Relaxed structures from a DFT study of N2H4 adsorbed on hydroxylated rutile SnO2(110), with 4.7 terminal OH and 4.7 bridging OH per nm²

They can include metastable forms and reference structures, such as a clean host or a free molecule. Learned potentials proposed many of the starting structures, and made any amorphous part.

A slab (H28N2O108Sn48), relaxed in r2SCAN+rVV10 with the first 90 atoms held:
186
Lattice="11.7086 0 0 4.0184 10.9974 0 0 0 32" pbc="T T F"
H 0.828 0.143 5.003
H 3.453 1.976 5.006
H 6.062 3.806 5
H 8.692 5.643 5.003
H 11.317 7.475 5.007
H 13.927 9.304 5.001
O 2.922 1.295 5.444
O 5.537 3.125 5.444
O 8.164 4.962 5.444
O 10.786 6.794 5.445
O 13.402 8.622 5.445
O 4.319 10.459 5.444
H 6.565 1.755 5.693
H 9.187 3.588 5.692
H 11.807 5.422 5.694
H 2.718 7.256 5.695
H 5.341 9.089 5.694
H 7.963 10.921 5.693
O 7.095 1.01 6.107
O 9.716 2.843 6.107
O 12.337 4.676 6.109
O 3.249 6.51 6.108
O 5.871 8.343 6.108
O 8.492 10.176 6.108
O 9.669 0.12 7.24
O 12.29 1.953 7.241
O 3.202 3.786 7.242
O 5.824 5.619 7.24
O 8.445 7.452 7.241
O 11.066 9.284 7.242
Sn 2.659 1.777 7.392
Sn 5.279 3.61 7.392
Sn 7.901 5.443 7.391
Sn 10.522 7.275 7.392
Sn 13.143 9.109 7.392
Sn 4.056 10.942 7.392
Sn 8.5 1.793 7.465
Sn 11.122 3.626 7.466
Sn 2.034 5.459 7.466
Sn 4.655 7.292 7.465
Sn 7.277 9.125 7.465
Sn 9.898 10.958 7.466
O 4.719 1.633 7.638
O 7.339 3.466 7.635
O 9.961 5.299 7.638
O 12.582 7.132 7.638
O 3.494 8.965 7.635
O 6.116 10.798 7.637
O 7.262 0.776 8.745
O 9.883 2.609 8.745
O 12.504 4.442 8.746
O 3.417 6.274 8.745
O 6.038 8.107 8.745
O 8.659 9.94 8.746
O 11.658 0.071 9.449
O 2.571 1.904 9.449
O 5.192 3.738 9.449
O 7.813 5.571 9.449
O 10.434 7.403 9.45
O 13.056 9.236 9.45
Sn 1.314 0.911 10.747
O 5.114 1.058 10.712
Sn 3.936 2.744 10.747
O 7.735 2.891 10.712
Sn 6.556 4.577 10.747
O 10.356 4.724 10.713
Sn 9.178 6.41 10.747
O 12.977 6.557 10.713
Sn 11.799 8.243 10.747
O 3.89 8.39 10.713
Sn 14.42 10.076 10.748
O 6.511 10.223 10.714
Sn 7.173 0.904 10.802
Sn 9.794 2.737 10.802
Sn 12.415 4.57 10.802
Sn 3.328 6.403 10.802
Sn 5.949 8.236 10.802
Sn 8.57 10.069 10.803
O 9.226 0.759 10.857
O 11.847 2.592 10.857
O 2.76 4.425 10.857
O 5.381 6.258 10.858
O 8.002 8.091 10.858
O 10.623 9.924 10.857
O 2.657 1.782 12.054
O 5.278 3.615 12.054
O 7.899 5.448 12.054
O 10.52 7.28 12.055
O 13.141 9.114 12.055
O 4.054 10.947 12.054
O 7.122 0.978 12.846
O 9.741 2.81 12.847
O 12.366 4.644 12.846
O 3.28 6.477 12.85
O 8.517 10.137 12.849
O 5.9 8.307 12.852
O 9.642 0.166 14.04
O 12.261 1.997 14.042
O 3.176 3.833 14.042
O 5.797 5.662 14.044
O 8.416 7.496 14.048
O 11.042 9.33 14.044
Sn 5.845 0.013 14.149
Sn 11.694 0.019 14.102
Sn 2.606 1.854 14.098
Sn 5.228 3.685 14.099
Sn 11.086 3.679 14.148
Sn 7.849 5.518 14.099
Sn 10.47 7.353 14.097
Sn 13.094 9.185 14.102
O 4.666 1.7 14.191
Sn 8.466 1.846 14.154
O 7.287 3.531 14.191
O 9.908 5.365 14.191
Sn 13.71 5.515 14.155
O 12.531 7.199 14.19
Sn 4.624 7.345 14.159
O 3.443 9.03 14.195
Sn 7.238 9.177 14.167
O 6.062 10.864 14.185
O 7.213 0.848 15.45
O 12.451 4.514 15.443
O 8.619 10.011 15.447
O 9.831 2.685 15.452
O 3.368 6.353 15.459
O 5.979 8.176 15.468
O 2.514 1.988 16.15
O 11.598 0.144 16.158
O 5.138 3.82 16.157
O 7.758 5.642 16.158
O 10.384 7.479 16.151
O 13.014 9.315 16.162
O 12.918 6.618 17.24
O 6.465 10.296 17.194
O 5.067 1.126 17.255
O 7.682 2.954 17.265
O 10.305 4.788 17.27
O 3.837 8.444 17.323
Sn 1.284 0.958 17.431
Sn 3.9 2.791 17.431
Sn 6.519 4.628 17.435
Sn 9.145 6.463 17.428
Sn 11.764 8.296 17.428
Sn 7.123 0.976 17.506
Sn 9.744 2.809 17.508
Sn 12.364 4.64 17.493
Sn 3.273 6.47 17.517
Sn 5.902 8.324 17.539
Sn 8.515 10.146 17.502
Sn 14.392 10.127 17.454
O 2.73 4.461 17.644
O 7.984 8.131 17.645
O 9.199 0.802 17.672
O 11.82 2.636 17.661
O 5.352 6.304 17.71
O 10.595 9.969 17.663
O 2.692 1.74 18.787
O 5.309 3.572 18.8
O 7.937 5.402 18.796
O 10.548 7.247 18.789
O 13.159 9.074 18.801
O 4.101 10.903 18.794
H 3.229 0.983 19.187
H 5.843 2.815 19.197
H 8.476 4.649 19.197
H 11.076 6.506 19.205
H 13.668 8.32 19.217
H 4.661 10.162 19.207
O 12.138 5.139 19.448
O 5.762 8.942 19.441
O 8.209 10.62 19.441
O 6.856 1.467 19.454
O 9.475 3.303 19.455
O 2.862 6.829 19.473
H 13.886 6.192 19.744
H 7.564 9.979 19.792
H 6.343 0.783 19.907
H 8.944 2.625 19.897
H 11.649 4.452 19.923
H 5.559 8.254 20.16
H 6.595 6.024 20.461
H 4.22 6.911 20.857
H 5.402 5.113 21.08
N 5.972 5.934 21.256
N 5.131 7.105 21.274
H 5.002 7.372 22.241

A slab (H28N2O108Sn48), relaxed in r2SCAN+rVV10 with the first 90 atoms held:
186
Lattice="11.7086 0 0 4.0184 10.9974 0 0 0 32" pbc="T T F"
H 0.828 0.143 5.003
H 3.453 1.976 5.006
H 6.062 3.806 5
H 8.692 5.643 5.003
H 11.317 7.475 5.007
H 13.927 9.304 5.001
O 2.922 1.295 5.444
O 5.537 3.125 5.444
O 8.164 4.962 5.444
O 10.786 6.794 5.445
O 13.402 8.622 5.445
O 4.319 10.459 5.444
H 6.565 1.755 5.693
H 9.187 3.588 5.692
H 11.807 5.422 5.694
H 2.718 7.256 5.695
H 5.341 9.089 5.694
H 7.963 10.921 5.693
O 7.095 1.01 6.107
O 9.716 2.843 6.107
O 12.337 4.676 6.109
O 3.249 6.51 6.108
O 5.871 8.343 6.108
O 8.492 10.176 6.108
O 9.669 0.12 7.24
O 12.29 1.953 7.241
O 3.202 3.786 7.242
O 5.824 5.619 7.24
O 8.445 7.452 7.241
O 11.066 9.284 7.242
Sn 2.659 1.777 7.392
Sn 5.279 3.61 7.392
Sn 7.901 5.443 7.391
Sn 10.522 7.275 7.392
Sn 13.143 9.109 7.392
Sn 4.056 10.942 7.392
Sn 8.5 1.793 7.465
Sn 11.122 3.626 7.466
Sn 2.034 5.459 7.466
Sn 4.655 7.292 7.465
Sn 7.277 9.125 7.465
Sn 9.898 10.958 7.466
O 4.719 1.633 7.638
O 7.339 3.466 7.635
O 9.961 5.299 7.638
O 12.582 7.132 7.638
O 3.494 8.965 7.635
O 6.116 10.798 7.637
O 7.262 0.776 8.745
O 9.883 2.609 8.745
O 12.504 4.442 8.746
O 3.417 6.274 8.745
O 6.038 8.107 8.745
O 8.659 9.94 8.746
O 11.658 0.071 9.449
O 2.571 1.904 9.449
O 5.192 3.738 9.449
O 7.813 5.571 9.449
O 10.434 7.403 9.45
O 13.056 9.236 9.45
Sn 1.314 0.911 10.747
O 5.114 1.058 10.712
Sn 3.936 2.744 10.747
O 7.735 2.891 10.712
Sn 6.556 4.577 10.747
O 10.356 4.724 10.713
Sn 9.178 6.41 10.747
O 12.977 6.557 10.713
Sn 11.799 8.243 10.747
O 3.89 8.39 10.713
Sn 14.42 10.076 10.748
O 6.511 10.223 10.714
Sn 7.173 0.904 10.802
Sn 9.794 2.737 10.802
Sn 12.415 4.57 10.802
Sn 3.328 6.403 10.802
Sn 5.949 8.236 10.802
Sn 8.57 10.069 10.803
O 9.226 0.759 10.857
O 11.847 2.592 10.857
O 2.76 4.425 10.857
O 5.381 6.258 10.858
O 8.002 8.091 10.858
O 10.623 9.924 10.857
O 2.657 1.782 12.054
O 5.278 3.615 12.054
O 7.899 5.448 12.054
O 10.52 7.28 12.055
O 13.141 9.114 12.055
O 4.054 10.947 12.054
O 7.12 0.977 12.847
O 9.745 2.811 12.846
O 12.367 4.643 12.85
O 5.896 8.304 12.849
O 8.52 10.143 12.847
O 3.279 6.474 12.852
O 9.639 0.164 14.042
O 12.263 2 14.042
O 3.176 3.829 14.044
O 5.795 5.662 14.048
O 8.421 7.497 14.044
O 11.039 9.33 14.04
Sn 11.694 0.021 14.098
Sn 8.465 1.845 14.148
Sn 2.607 1.852 14.099
Sn 5.228 3.685 14.099
Sn 7.849 5.52 14.097
Sn 10.473 7.352 14.102
Sn 7.242 9.177 14.149
Sn 13.091 9.183 14.102
Sn 5.845 0.013 14.155
O 4.666 1.698 14.191
O 7.287 3.532 14.191
Sn 11.089 3.682 14.155
O 9.91 5.365 14.189
Sn 13.711 5.512 14.159
O 12.53 7.197 14.195
Sn 4.617 7.344 14.167
O 3.441 9.031 14.185
O 6.064 10.864 14.191
O 9.83 2.681 15.443
O 5.998 8.178 15.447
O 8.61 10.013 15.45
O 7.21 0.852 15.452
O 12.456 4.52 15.459
O 3.358 6.343 15.467
O 11.601 0.155 16.15
O 2.517 1.987 16.157
O 5.137 3.809 16.158
O 7.763 5.646 16.15
O 10.393 7.481 16.162
O 12.995 9.308 16.159
O 10.296 4.785 17.239
O 3.844 8.463 17.193
O 5.061 1.121 17.265
O 7.684 2.955 17.269
O 12.925 6.611 17.324
O 6.465 10.29 17.255
Sn 1.279 0.958 17.431
Sn 3.898 2.795 17.435
Sn 6.524 4.63 17.427
Sn 9.143 6.463 17.427
Sn 14.39 10.122 17.431
Sn 7.123 0.976 17.508
Sn 9.743 2.807 17.492
Sn 12.36 4.637 17.517
Sn 3.281 6.491 17.539
Sn 5.894 8.313 17.502
Sn 11.77 8.294 17.455
Sn 8.52 10.14 17.506
O 11.818 2.628 17.644
O 5.362 6.297 17.645
O 9.198 0.802 17.661
O 2.731 4.471 17.71
O 7.973 8.135 17.663
O 10.597 9.966 17.672
O 2.688 1.739 18.8
O 5.316 3.569 18.795
O 7.926 5.413 18.788
O 10.538 7.24 18.801
O 13.189 9.07 18.795
O 4.089 10.904 18.787
H 3.222 0.982 19.196
H 5.855 2.817 19.198
H 8.454 4.673 19.204
H 11.047 6.486 19.217
H 13.75 8.329 19.206
H 4.627 10.146 19.187
O 9.516 3.305 19.448
O 3.142 7.109 19.441
O 5.586 8.785 19.441
O 6.855 1.469 19.455
O 11.948 4.995 19.473
O 8.254 10.631 19.455
H 11.263 4.357 19.742
H 4.94 8.145 19.79
H 6.323 0.792 19.897
H 9.027 2.619 19.922
H 7.74 9.947 19.907
H 2.933 6.425 20.163
H 3.988 4.224 20.452
H 13.309 5.075 20.855
H 2.808 3.29 21.06
N 3.366 4.117 21.246
N 2.509 5.275 21.275
H 2.375 5.533 22.245

A slab (H28N2O108Sn48), relaxed in r2SCAN+rVV10 with the first 90 atoms held:
186
Lattice="11.7086 0 0 4.0184 10.9974 0 0 0 32" pbc="T T F"
H 0.828 0.143 5.003
H 3.453 1.976 5.006
H 6.062 3.806 5
H 8.692 5.643 5.003
H 11.317 7.475 5.007
H 13.927 9.304 5.001
O 2.922 1.295 5.444
O 5.537 3.125 5.444
O 8.164 4.962 5.444
O 10.786 6.794 5.445
O 13.402 8.622 5.445
O 4.319 10.459 5.444
H 6.565 1.755 5.693
H 9.187 3.588 5.692
H 11.807 5.422 5.694
H 2.718 7.256 5.695
H 5.341 9.089 5.694
H 7.963 10.921 5.693
O 7.095 1.01 6.107
O 9.716 2.843 6.107
O 12.337 4.676 6.109
O 3.249 6.51 6.108
O 5.871 8.343 6.108
O 8.492 10.176 6.108
O 9.669 0.12 7.24
O 12.29 1.953 7.241
O 3.202 3.786 7.242
O 5.824 5.619 7.24
O 8.445 7.452 7.241
O 11.066 9.284 7.242
Sn 2.659 1.777 7.392
Sn 5.279 3.61 7.392
Sn 7.901 5.443 7.391
Sn 10.522 7.275 7.392
Sn 13.143 9.109 7.392
Sn 4.056 10.942 7.392
Sn 8.5 1.793 7.465
Sn 11.122 3.626 7.466
Sn 2.034 5.459 7.466
Sn 4.655 7.292 7.465
Sn 7.277 9.125 7.465
Sn 9.898 10.958 7.466
O 4.719 1.633 7.638
O 7.339 3.466 7.635
O 9.961 5.299 7.638
O 12.582 7.132 7.638
O 3.494 8.965 7.635
O 6.116 10.798 7.637
O 7.262 0.776 8.745
O 9.883 2.609 8.745
O 12.504 4.442 8.746
O 3.417 6.274 8.745
O 6.038 8.107 8.745
O 8.659 9.94 8.746
O 11.658 0.071 9.449
O 2.571 1.904 9.449
O 5.192 3.738 9.449
O 7.813 5.571 9.449
O 10.434 7.403 9.45
O 13.056 9.236 9.45
Sn 1.314 0.911 10.747
O 5.114 1.058 10.712
Sn 3.936 2.744 10.747
O 7.735 2.891 10.712
Sn 6.556 4.577 10.747
O 10.356 4.724 10.713
Sn 9.178 6.41 10.747
O 12.977 6.557 10.713
Sn 11.799 8.243 10.747
O 3.89 8.39 10.713
Sn 14.42 10.076 10.748
O 6.511 10.223 10.714
Sn 7.173 0.904 10.802
Sn 9.794 2.737 10.802
Sn 12.415 4.57 10.802
Sn 3.328 6.403 10.802
Sn 5.949 8.236 10.802
Sn 8.57 10.069 10.803
O 9.226 0.759 10.857
O 11.847 2.592 10.857
O 2.76 4.425 10.857
O 5.381 6.258 10.858
O 8.002 8.091 10.858
O 10.623 9.924 10.857
O 2.657 1.782 12.054
O 5.278 3.615 12.054
O 7.899 5.448 12.054
O 10.52 7.28 12.055
O 13.141 9.114 12.055
O 4.054 10.947 12.054
O 7.122 0.978 12.846
O 9.741 2.81 12.847
O 12.366 4.644 12.846
O 3.28 6.476 12.849
O 8.518 10.138 12.849
O 5.9 8.307 12.851
O 9.641 0.166 14.04
O 12.261 1.997 14.041
O 3.176 3.833 14.042
O 5.798 5.662 14.045
O 8.417 7.495 14.048
O 11.042 9.33 14.042
Sn 5.845 0.012 14.149
Sn 11.694 0.019 14.102
Sn 2.606 1.854 14.099
Sn 5.228 3.685 14.099
Sn 11.087 3.679 14.148
Sn 7.849 5.518 14.099
Sn 10.471 7.353 14.098
Sn 13.094 9.185 14.102
O 4.666 1.699 14.191
Sn 8.466 1.846 14.154
O 7.287 3.531 14.191
O 9.908 5.365 14.192
Sn 13.71 5.514 14.156
O 12.531 7.198 14.189
Sn 4.623 7.345 14.158
O 3.443 9.03 14.194
Sn 7.239 9.177 14.165
O 6.062 10.864 14.185
O 7.212 0.849 15.45
O 12.451 4.514 15.445
O 8.62 10.01 15.448
O 9.831 2.686 15.45
O 3.369 6.352 15.458
O 5.983 8.174 15.463
O 11.596 0.149 16.159
O 2.513 1.99 16.15
O 5.137 3.817 16.156
O 7.761 5.64 16.159
O 10.385 7.48 16.153
O 13.008 9.316 16.161
O 12.917 6.618 17.241
O 6.464 10.298 17.189
O 5.067 1.126 17.26
O 7.682 2.955 17.264
O 10.305 4.787 17.272
O 3.84 8.45 17.298
Sn 1.283 0.958 17.432
Sn 3.898 2.793 17.432
Sn 6.518 4.628 17.432
Sn 9.146 6.462 17.427
Sn 11.765 8.295 17.433
Sn 7.123 0.976 17.505
Sn 9.745 2.807 17.505
Sn 12.366 4.641 17.496
Sn 3.274 6.476 17.516
Sn 5.899 8.326 17.53
Sn 8.514 10.145 17.502
Sn 14.389 10.125 17.451
O 2.732 4.464 17.648
O 7.984 8.128 17.65
O 9.198 0.802 17.669
O 11.82 2.636 17.664
O 5.355 6.304 17.701
O 10.594 9.969 17.67
O 2.69 1.741 18.787
O 5.311 3.572 18.799
O 7.937 5.394 18.805
O 10.547 7.242 18.793
O 13.165 9.072 18.799
O 4.093 10.907 18.795
H 3.227 0.985 19.188
H 5.844 2.814 19.193
H 8.48 4.63 19.186
H 11.079 6.499 19.204
H 13.687 8.322 19.216
H 4.626 10.171 19.233
O 12.134 5.142 19.449
O 5.742 8.92 19.436
O 8.193 10.611 19.441
O 6.864 1.471 19.456
O 9.463 3.297 19.454
O 2.899 6.871 19.464
H 13.945 6.232 19.776
H 7.522 9.984 19.768
H 6.361 0.784 19.915
H 8.928 2.615 19.884
H 11.656 4.45 19.926
H 5.835 8.175 20.112
H 6.948 6.371 20.466
H 4.416 6.228 20.693
N 6.269 6.839 21.064
H 5.396 5.018 21.195
N 5.146 5.987 21.359
H 6.728 7.057 21.94

A slab (H28N2O108Sn48), relaxed in r2SCAN+rVV10 with the first 90 atoms held:
186
Lattice="11.7086 0 0 4.0184 10.9974 0 0 0 32" pbc="T T F"
H 0.828 0.143 5.003
H 3.453 1.976 5.006
H 6.062 3.806 5
H 8.692 5.643 5.003
H 11.317 7.475 5.007
H 13.927 9.304 5.001
O 2.922 1.295 5.444
O 5.537 3.125 5.444
O 8.164 4.962 5.444
O 10.786 6.794 5.445
O 13.402 8.622 5.445
O 4.319 10.459 5.444
H 6.565 1.755 5.693
H 9.187 3.588 5.692
H 11.807 5.422 5.694
H 2.718 7.256 5.695
H 5.341 9.089 5.694
H 7.963 10.921 5.693
O 7.095 1.01 6.107
O 9.716 2.843 6.107
O 12.337 4.676 6.109
O 3.249 6.51 6.108
O 5.871 8.343 6.108
O 8.492 10.176 6.108
O 9.669 0.12 7.24
O 12.29 1.953 7.241
O 3.202 3.786 7.242
O 5.824 5.619 7.24
O 8.445 7.452 7.241
O 11.066 9.284 7.242
Sn 2.659 1.777 7.392
Sn 5.279 3.61 7.392
Sn 7.901 5.443 7.391
Sn 10.522 7.275 7.392
Sn 13.143 9.109 7.392
Sn 4.056 10.942 7.392
Sn 8.5 1.793 7.465
Sn 11.122 3.626 7.466
Sn 2.034 5.459 7.466
Sn 4.655 7.292 7.465
Sn 7.277 9.125 7.465
Sn 9.898 10.958 7.466
O 4.719 1.633 7.638
O 7.339 3.466 7.635
O 9.961 5.299 7.638
O 12.582 7.132 7.638
O 3.494 8.965 7.635
O 6.116 10.798 7.637
O 7.262 0.776 8.745
O 9.883 2.609 8.745
O 12.504 4.442 8.746
O 3.417 6.274 8.745
O 6.038 8.107 8.745
O 8.659 9.94 8.746
O 11.658 0.071 9.449
O 2.571 1.904 9.449
O 5.192 3.738 9.449
O 7.813 5.571 9.449
O 10.434 7.403 9.45
O 13.056 9.236 9.45
Sn 1.314 0.911 10.747
O 5.114 1.058 10.712
Sn 3.936 2.744 10.747
O 7.735 2.891 10.712
Sn 6.556 4.577 10.747
O 10.356 4.724 10.713
Sn 9.178 6.41 10.747
O 12.977 6.557 10.713
Sn 11.799 8.243 10.747
O 3.89 8.39 10.713
Sn 14.42 10.076 10.748
O 6.511 10.223 10.714
Sn 7.173 0.904 10.802
Sn 9.794 2.737 10.802
Sn 12.415 4.57 10.802
Sn 3.328 6.403 10.802
Sn 5.949 8.236 10.802
Sn 8.57 10.069 10.803
O 9.226 0.759 10.857
O 11.847 2.592 10.857
O 2.76 4.425 10.857
O 5.381 6.258 10.858
O 8.002 8.091 10.858
O 10.623 9.924 10.857
O 2.657 1.782 12.054
O 5.278 3.615 12.054
O 7.899 5.448 12.054
O 10.52 7.28 12.055
O 13.141 9.114 12.055
O 4.054 10.947 12.054
O 7.12 0.977 12.847
O 9.745 2.811 12.846
O 12.367 4.643 12.85
O 5.896 8.304 12.849
O 8.52 10.143 12.847
O 3.279 6.474 12.852
O 9.639 0.164 14.042
O 12.263 2 14.042
O 3.176 3.829 14.044
O 5.794 5.662 14.048
O 8.421 7.497 14.044
O 11.039 9.33 14.04
Sn 11.693 0.021 14.099
Sn 8.465 1.846 14.148
Sn 2.607 1.852 14.099
Sn 5.228 3.685 14.099
Sn 7.849 5.52 14.097
Sn 10.473 7.352 14.102
Sn 7.242 9.177 14.149
Sn 13.091 9.183 14.102
Sn 5.845 0.013 14.155
O 4.666 1.698 14.191
O 7.287 3.532 14.191
Sn 11.089 3.682 14.155
O 9.909 5.365 14.19
Sn 13.711 5.512 14.159
O 12.53 7.197 14.195
Sn 4.617 7.344 14.167
O 3.441 9.031 14.185
O 6.063 10.864 14.191
O 9.83 2.681 15.443
O 5.998 8.178 15.447
O 7.21 0.853 15.452
O 12.456 4.52 15.459
O 3.358 6.343 15.467
O 8.61 10.013 15.45
O 11.601 0.156 16.15
O 2.516 1.987 16.157
O 5.136 3.809 16.158
O 7.763 5.646 16.15
O 10.393 7.481 16.162
O 12.995 9.308 16.159
O 10.296 4.785 17.24
O 3.843 8.463 17.193
O 5.061 1.121 17.266
O 7.684 2.955 17.27
O 12.925 6.611 17.324
O 6.465 10.29 17.255
Sn 1.279 0.958 17.431
Sn 3.898 2.795 17.435
Sn 6.524 4.63 17.427
Sn 9.143 6.463 17.427
Sn 14.39 10.122 17.431
Sn 7.122 0.976 17.509
Sn 9.743 2.807 17.493
Sn 12.36 4.637 17.517
Sn 3.281 6.491 17.538
Sn 5.894 8.313 17.502
Sn 11.77 8.294 17.454
Sn 8.52 10.14 17.506
O 11.818 2.628 17.645
O 5.362 6.298 17.645
O 9.198 0.802 17.661
O 2.731 4.471 17.709
O 7.973 8.135 17.663
O 10.596 9.966 17.672
O 2.688 1.739 18.8
O 5.315 3.57 18.796
O 7.926 5.413 18.788
O 10.538 7.241 18.801
O 13.189 9.07 18.795
O 4.089 10.904 18.787
H 3.221 0.982 19.197
H 5.854 2.817 19.198
H 8.454 4.673 19.204
H 11.047 6.486 19.217
H 13.75 8.329 19.206
H 4.626 10.147 19.187
O 9.516 3.305 19.448
O 3.142 7.111 19.441
O 5.585 8.785 19.441
O 6.854 1.469 19.455
O 11.949 4.995 19.474
O 8.254 10.631 19.455
H 11.264 4.357 19.743
H 4.939 8.145 19.79
H 6.323 0.792 19.898
H 9.027 2.619 19.923
H 7.741 9.947 19.907
H 2.934 6.428 20.165
H 3.969 4.213 20.457
H 13.3 5.094 20.865
H 2.77 3.295 21.052
N 3.342 4.11 21.247
N 2.504 5.283 21.281
H 2.379 5.542 22.251
